Relaxed surfaces of FeTaBa2O6 (P4/mmm)

Miller indices refer to the conventional cell with roughly a = 4.0 Å, c = 8.2 Å. A slab's termination, or an adsorbate's site, needn't be the most stable one. Unless it was free, the lattice is the bulk crystal's, which may come from another functional.

A (101) slab (12 Ba, 6 Fe, 36 O and 6 Ta atoms), relaxed in r2SCAN+U with the first 20 atoms held:
60
Lattice="8.071 0 0 0 9.1988 0 0 0 25.7246" pbc="T T F"
O 0 1.059 11.526
O 4.035 1.059 11.526
Fe 0 5.658 11.526
O 2.018 5.658 11.526
Fe 4.035 5.658 11.526
O 6.053 5.658 11.526
Ba 2.018 3.088 12.517
Ba 6.053 3.088 12.517
O 0 7.614 12.481
O 4.035 7.614 12.481
Ta 0 0.174 13.34
O 2.018 0.174 13.34
Ta 4.035 0.174 13.34
O 6.053 0.174 13.34
O 0 4.773 13.34
O 4.035 4.773 13.34
O 0 1.932 14.198
O 4.035 1.932 14.198
Ba 2.018 6.458 14.162
Ba 6.053 6.458 14.162
O 2.018 7.432 7.835
O 6.053 7.432 7.835
O 0 3.165 8.084
O 4.035 3.165 8.084
Fe 0 7.724 8.139
Fe 4.035 7.724 8.139
Ba 2.018 4.858 8.801
Ba 6.053 4.858 8.801
O 0 0.239 8.896
O 4.035 0.239 8.896
Ta 0 2.112 9.556
Ta 4.035 2.112 9.556
O 0 6.597 9.67
O 4.035 6.597 9.67
O 2.018 2.051 9.814
O 6.053 2.051 9.814
Ba 2.018 8.428 10.54
Ba 6.053 8.428 10.54
O 0 3.779 10.71
O 4.035 3.779 10.71
Fe 0 3.713 15.036
Fe 4.035 3.713 15.036
O 2.018 4.048 15.24
O 6.053 4.048 15.24
O 0 8.38 15.164
O 4.035 8.38 15.164
Ba 2.018 1.364 16.313
Ba 6.053 1.364 16.313
O 2.018 7.568 16.791
O 6.053 7.568 16.791
O 0 3.169 16.88
O 4.035 3.169 16.88
Ta 0 7.793 17.068
Ta 4.035 7.793 17.068
O 0 0.161 17.937
O 4.035 0.161 17.936
Ba 2.018 4.673 17.86
Ba 6.053 4.673 17.86
O 0 6.22 18.088
O 4.035 6.22 18.088

A (111) slab (16 Ba, 8 Fe, 48 O and 8 Ta atoms), relaxed in r2SCAN+U:
80
Lattice="5.707 0 0 0 17.4901 0 0 0 26.5894" pbc="T T F"
O 0.257 0.424 8.11
O 3.923 2.337 8.248
O 3.271 9.505 8.319
O 1.031 11.185 8.302
Ba 5.656 8.607 8.422
Fe 0.004 16.038 8.457
Ba 2.815 17.431 8.477
Ta 5.42 1.975 9.233
O 4.224 15.314 9.249
Ta 2.544 10.909 9.283
O 1.442 15.265 9.304
O 1.293 6.535 9.42
O 4.443 6.491 9.423
O 0.21 3.698 9.672
Ba 2.853 4.407 9.724
O 2.953 12.724 9.821
Ba 5.641 13 9.916
O 1.566 1.405 10.399
Fe 0.023 6.092 10.588
O 4.453 10.472 10.572
Fe 2.838 14.698 10.586
O 4.455 1.328 10.716
O 1.611 10.23 10.79
Ba 2.868 7.791 11.153
O 0.002 8.057 11.344
O 2.878 16.672 11.369
Ba 5.682 16.433 11.486
O 4.358 5.467 11.847
Ta 2.726 1.071 11.88
O 1.404 5.507 11.87
Ta 5.611 9.893 11.952
O 1.427 14.199 11.976
O 4.301 14.211 12.008
O 2.888 2.938 12.427
Ba 5.706 3.285 12.599
O 0.074 11.745 12.685
Ba 2.864 11.965 12.704
O 1.348 0.699 13.19
O 4.214 9.445 13.203
Fe 2.869 5.112 13.258
Fe 0.015 13.674 13.331
O 4.201 0.597 13.399
O 1.36 9.341 13.386
Ba 0.01 6.821 13.886
O 2.928 7.041 13.904
Ba 2.853 15.502 13.99
O 0.035 15.848 14.163
O 1.447 4.575 14.582
O 4.281 4.587 14.613
Ta 2.757 8.893 14.637
Ta 5.579 0.226 14.709
O 1.504 13.32 14.742
O 4.257 13.279 14.719
Ba 2.829 2.353 15.104
O 0.025 2.115 15.22
O 2.855 10.729 15.246
Ba 0.014 10.996 15.436
O 4.464 8.557 15.799
O 1.602 17.458 15.874
Fe 5.692 4.089 16.003
O 1.6 8.314 16.018
Fe 2.876 12.695 16.001
O 4.419 17.381 16.19
Ba 2.788 5.786 16.674
O 0.099 6.062 16.768
Ba 0 14.379 16.866
O 3.063 15.089 16.917
O 1.59 12.295 17.166
O 4.147 12.251 17.17
O 1.37 3.472 17.34
O 4.296 3.521 17.285
Ta 5.398 7.878 17.307
Ta 2.566 16.812 17.356
Ba 5.669 1.356 18.112
Fe 2.858 2.748 18.132
Ba 2.803 10.179 18.168
O 3.884 7.602 18.287
O 0.417 9.281 18.271
O 1.069 16.45 18.342
O 3.111 0.873 18.48

A (102) slab (16 Ba, 8 Fe, 48 O and 8 Ta atoms), relaxed in r2SCAN+U with the first 32 atoms held:
80
Lattice="8.071 0 0 4.0355 11.5531 0 0 0 27.3498" pbc="T T F"
Ba 2.018 3.028 12.097
Ba 6.053 3.028 12.097
O 2.018 0.276 12.231
Fe 4.035 0.276 12.231
O 6.053 0.276 12.231
Fe 8.071 0.276 12.231
Ta 4.035 6.053 12.231
O 6.053 6.053 12.231
Ta 8.071 6.053 12.231
O 10.089 6.053 12.231
Ba 6.053 9.078 12.365
Ba 10.089 9.078 12.365
O 4.035 7.453 13.598
O 8.071 7.453 13.598
O 4.035 4.643 13.675
O 8.071 4.643 13.675
O 4.035 10.42 13.675
O 8.071 10.42 13.675
O 4.035 1.834 13.752
O 8.071 1.834 13.752
Ba 2.018 0.208 14.985
Ba 6.053 0.208 14.985
O 2.018 3.234 15.119
Ta 4.035 3.234 15.119
O 6.053 3.234 15.119
Ta 8.071 3.234 15.119
Fe 4.035 9.01 15.119
O 6.053 9.01 15.119
Fe 8.071 9.01 15.119
O 10.089 9.01 15.119
Ba 6.053 6.259 15.252
Ba 10.089 6.259 15.252
O 8.071 4.529 8.044
O 8.071 7.727 7.978
O 4.035 7.438 8.128
O 4.035 10.423 8.158
Ba 6.092 5.951 8.77
Ba 10.05 5.951 8.77
O 2.219 3.108 9.184
O 5.852 3.108 9.184
Ta 4.035 8.94 9.238
Fe 8.071 3.337 9.368
Ba 1.906 0.299 9.455
Ba 6.165 0.299 9.455
Ta 8.071 8.762 9.478
O 6.085 8.927 9.476
O 10.057 8.927 9.476
Fe 4.035 3.126 9.638
O 8.071 10.506 10.449
O 8.071 1.762 10.587
O 4.035 1.685 10.84
O 4.035 4.628 10.843
O 8.071 7.473 10.834
O 4.035 10.351 10.842
O 8.071 4.671 10.855
O 4.035 7.443 10.893
O 4.035 1.758 16.455
O 8.071 1.875 16.503
O 8.071 4.702 16.455
O 4.035 7.61 16.549
O 4.035 10.514 16.504
O 4.035 4.566 16.554
O 8.071 7.558 16.717
O 8.071 10.387 16.82
Fe 4.035 6.121 17.727
O 2.072 0.303 17.95
O 5.999 0.303 17.95
Ta 4.035 0.573 17.887
Fe 8.071 6.009 17.934
Ba 5.996 8.977 17.871
Ba 10.146 8.977 17.871
Ta 8.071 0.257 18.139
O 2.224 6.191 18.138
O 5.847 6.191 18.138
Ba 1.868 3.344 18.568
Ba 6.203 3.344 18.568
O 4.035 10.323 19.2
O 8.071 1.736 19.261
O 4.035 1.796 19.261
O 8.071 4.868 19.306

A (100) slab (12 Ba, 6 Fe, 36 O and 6 Ta atoms), relaxed in r2SCAN+U with the first 20 atoms held:
60
Lattice="8.071 0 0 -4.0355 8.2664 0 0 0 25.8887" pbc="T T F"
O 0 0 11.935
O 4.035 0 11.935
Ba 2.018 1.875 11.935
Ba 6.053 1.875 11.935
O 0 4.133 11.935
O 4.035 4.133 11.935
Ba -2.018 6.391 11.935
Ba 2.018 6.391 11.935
Fe 0 0 13.953
O 2.018 0 13.953
Fe 4.035 0 13.953
O 6.053 0 13.953
O 0 2.176 13.953
O 4.035 2.176 13.953
O -2.018 4.133 13.953
Ta 0 4.133 13.953
O 2.018 4.133 13.953
Ta 4.035 4.133 13.953
O 0 6.09 13.953
O 4.035 6.09 13.953
O 0 0 7.866
O 4.035 0 7.866
O 0 4.133 7.934
O 4.035 4.133 7.934
Ba 2.018 1.883 7.993
Ba 6.053 1.883 7.993
Ba -2.018 6.384 7.993
Ba 2.018 6.384 7.993
Ta 0 4.133 9.835
Ta 4.035 4.133 9.835
Fe 0 0 9.906
O 2.018 0 9.863
Fe 4.035 0 9.906
O 6.053 0 9.863
O 0 2.149 9.884
O 4.035 2.149 9.884
O -2.018 4.133 9.906
O 2.018 4.133 9.906
O 0 6.117 9.884
O 4.035 6.117 9.884
O 0 0 15.991
O 4.035 0 15.991
O 0 4.133 15.984
O 4.035 4.133 15.984
Ba 2.018 1.868 16.087
Ba 6.053 1.868 16.087
Ba -2.018 6.398 16.087
Ba 2.018 6.398 16.087
Fe 0 0 17.937
Fe 4.035 0 17.937
Ta 0 4.133 17.871
Ta 4.035 4.133 17.871
O 2.018 0 18.01
O 6.053 0 18.01
O 0 2.207 18.013
O 4.035 2.207 18.013
O -2.018 4.133 17.993
O 2.018 4.133 17.993
O 0 6.06 18.013
O 4.035 6.06 18.013

A (201) slab (24 Ba, 12 Fe, 72 O and 12 Ta atoms), relaxed in r2SCAN+U with the first 44 atoms held:
120
Lattice="8.071 0 0 -4.0355 17.0182 0 0 0 27.5612" pbc="T T F"
O 0 12.033 11.749
O 4.035 12.033 11.749
Ba 2.018 3.817 11.82
Ba 6.053 3.817 11.82
O 0 5.638 12.265
O 4.035 5.638 12.265
O -2.018 14.147 12.265
Fe 0 14.147 12.265
O 2.018 14.147 12.265
Fe 4.035 14.147 12.265
Ba 2.018 7.46 12.71
Ba 6.053 7.46 12.71
O 0 16.262 12.781
O 4.035 16.262 12.781
Ta 0 1.145 13.245
O 2.018 1.145 13.245
Ta 4.035 1.145 13.245
O 6.053 1.145 13.245
O 0 9.654 13.245
O 4.035 9.654 13.245
O 0 3.046 13.709
O 4.035 3.046 13.709
Ba -2.018 11.847 13.781
Ba 2.018 11.847 13.781
Fe 0 5.16 14.225
O 2.018 5.16 14.225
Fe 4.035 5.16 14.225
O 6.053 5.16 14.225
O 0 13.669 14.225
O 4.035 13.669 14.225
O 0 7.274 14.741
O 4.035 7.274 14.741
Ba -2.018 15.49 14.67
Ba 2.018 15.49 14.67
O 0 0.666 15.205
O 4.035 0.666 15.205
O -2.018 9.175 15.205
Ta 0 9.175 15.205
O 2.018 9.175 15.205
Ta 4.035 9.175 15.205
Ba 2.018 2.86 15.741
Ba 6.053 2.86 15.741
O 0 11.076 15.669
O 4.035 11.076 15.669
Ba 2.043 5.053 7.787
O -1.653 14.656 8.143
O 1.91 14.732 8.101
O 0.169 6.865 8.429
O 3.876 6.858 8.433
Fe 0.057 15.177 8.428
Fe 3.663 15.298 8.426
O -0.002 0.135 8.546
O 3.937 3.416 8.452
O 4.105 0.073 8.653
Ba 6.059 8.231 8.667
O 0.145 3.573 8.768
Ba 2.018 8.631 8.86
Ta 3.991 1.833 9.326
Ta -0.055 1.87 9.361
O 0.002 10.6 9.38
O 4.035 10.605 9.378
O 2.031 1.758 9.54
O 6.066 1.884 9.505
Ba -2.005 12.673 9.775
Ba 2.006 12.654 9.892
O 4.007 14.582 10.16
O 2.031 5.928 10.275
O 6.053 6.157 10.295
Fe -0.003 6.324 10.261
Fe 4.044 6.345 10.276
O 0.068 14.614 10.296
Ba -2.038 16.333 10.693
O 0.042 8.202 10.848
O 3.996 8.209 10.85
Ba 1.981 16.44 10.876
Ta -0.017 10.148 11.231
Ta 4.054 10.156 11.228
O -0.007 1.679 11.28
O 4.07 1.727 11.282
O -2.017 10.089 11.295
O 2.018 10.122 11.28
O 0.015 4.68 16.166
O 4.02 4.681 16.168
O -1.971 13.18 16.217
Fe 0.005 13.178 16.235
O 1.974 13.193 16.211
Fe 4.033 13.178 16.249
Ba 2.02 6.445 16.691
Ba 6.057 6.488 16.651
O 0.007 15.301 16.677
O 4.027 15.28 16.668
O 2.015 0.222 17.075
O -0.003 8.638 17.146
O 6.054 0.136 17.174
O 4.037 8.647 17.152
Ta -0.02 0.208 17.279
Ta 4.055 0.206 17.283
O 0.044 2.12 17.674
O 3.983 2.131 17.675
Fe -0.064 4.259 18.048
Fe 4.104 4.252 18.047
Ba -2.021 10.93 18.049
Ba 2.037 10.921 18.042
O 6.052 4.138 18.104
O 0.022 12.803 18.105
O 4.015 12.798 18.144
O 2.003 4.001 18.292
Ba -2.023 14.658 18.489
Ba 2.031 14.661 18.511
O -0.007 6.135 18.671
O 4.019 6.126 18.678
O 2.01 8.038 18.972
O 6.048 8.032 18.973
Ta 0.022 8.104 18.953
Ta 4.06 8.095 18.957
O -3.835 16.659 19.048
O -0.208 16.673 19.055
Ba 2.015 1.737 19.478
O 4.022 9.748 19.741
O -0.021 9.773 19.71

A (100) slab (24 Ba, 12 Fe, 72 O and 12 Ta atoms), relaxed in r2SCAN+U:
120
Lattice="8.071 0 0 0 16.5328 0 0 0 27.9065" pbc="T T F"
O 0 2.053 7.828
O 4.035 2.053 7.828
O 0 5.868 7.777
O 4.035 5.868 7.777
O 2.018 16.29 7.824
O 6.053 16.29 7.824
O 2.018 3.964 7.921
O 6.053 3.964 7.921
Fe 0 0.21 7.957
Fe 4.035 0.21 7.957
Ta 0 4.06 8.035
Ta 4.035 4.06 8.035
Ba 2.018 6.541 9.603
Ba 6.053 6.541 9.603
O 0 16.451 9.835
O 4.035 16.451 9.836
Ba 2.018 1.886 9.931
Ba 6.053 1.886 9.931
O 0 4.054 9.893
O 4.035 4.054 9.893
O 0 8.464 9.912
O 4.035 8.464 9.912
Ba 2.018 14.628 9.908
Ba 6.053 14.628 9.908
Ba 2.018 10.205 9.996
Ba 6.053 10.205 9.996
O 0 12.43 9.97
O 4.035 12.43 9.97
O 0 6.112 11.8
O 4.035 6.112 11.8
Fe 0 8.256 11.848
Fe 4.035 8.256 11.848
Ta 0 12.442 11.838
Ta 4.035 12.442 11.839
O 0 2.176 11.906
O 4.035 2.176 11.906
O 2.018 4.143 11.871
O 6.053 4.143 11.871
O 2.018 8.307 11.89
O 6.053 8.307 11.89
O 0 14.418 11.944
O 4.035 14.418 11.944
O 2.018 16.518 11.894
O 6.053 16.518 11.894
Ta 0 4.166 11.981
Ta 4.035 4.166 11.981
O 0 10.49 11.983
O 4.035 10.49 11.983
O 2.018 12.434 11.987
O 6.053 12.434 11.987
Fe 0 16.518 11.996
Fe 4.035 16.518 11.996
O 0 4.204 13.886
O 4.035 4.204 13.886
Ba 2.018 6.402 13.908
Ba 6.053 6.402 13.908
O 0 8.265 13.947
O 4.035 8.265 13.947
Ba 2.018 10.169 13.937
Ba 6.053 10.169 13.937
O 0 -0.001 13.959
O 4.035 -0.001 13.959
Ba 2.018 1.903 13.97
Ba 6.053 1.903 13.97
O 0 12.47 14.02
O 4.035 12.47 14.02
Ba 2.018 14.668 13.998
Ba 6.053 14.668 13.998
O 0 2.224 15.924
O 4.035 2.224 15.924
O 2.018 4.167 15.919
O 6.053 4.167 15.919
Fe 0 8.251 15.911
Fe 4.035 8.251 15.911
Ta 0 12.432 15.925
Ta 4.035 12.432 15.925
O 2.018 0.041 16.016
O 6.053 0.041 16.016
O 0 6.151 15.963
O 4.035 6.151 15.963
O 2.018 8.252 16.013
O 6.053 8.252 16.013
O 0 10.443 16.001
O 4.035 10.443 16.001
O 2.018 12.41 16.036
O 6.053 12.41 16.036
Ta 0 4.175 16.068
Ta 4.035 4.175 16.068
O 0 14.379 16.106
O 4.035 14.379 16.106
Fe 0 16.523 16.059
Fe 4.035 16.523 16.059
Ba 2.018 1.939 17.91
Ba 6.053 1.939 17.91
O 0 4.164 17.937
O 4.035 4.164 17.937
O 0 0.198 17.994
O 4.035 0.198 17.994
Ba 2.018 6.361 17.999
Ba 6.053 6.361 17.999
Ba 2.018 10.152 17.976
Ba 6.053 10.152 17.976
O 0 12.32 18.014
O 4.035 12.32 18.014
O 0 8.184 18.071
O 4.035 8.184 18.071
Ba 2.018 14.807 18.304
Ba 6.053 14.807 18.304
Fe 0 8.476 19.95
Fe 4.035 8.477 19.95
Ta 0 12.327 19.872
Ta 4.035 12.327 19.872
O 2.018 12.23 19.986
O 6.053 12.23 19.986
O 2.018 8.024 20.082
O 6.053 8.024 20.082
O 0 10.319 20.078
O 4.035 10.319 20.078
O 0 14.135 20.13
O 4.035 14.135 20.129
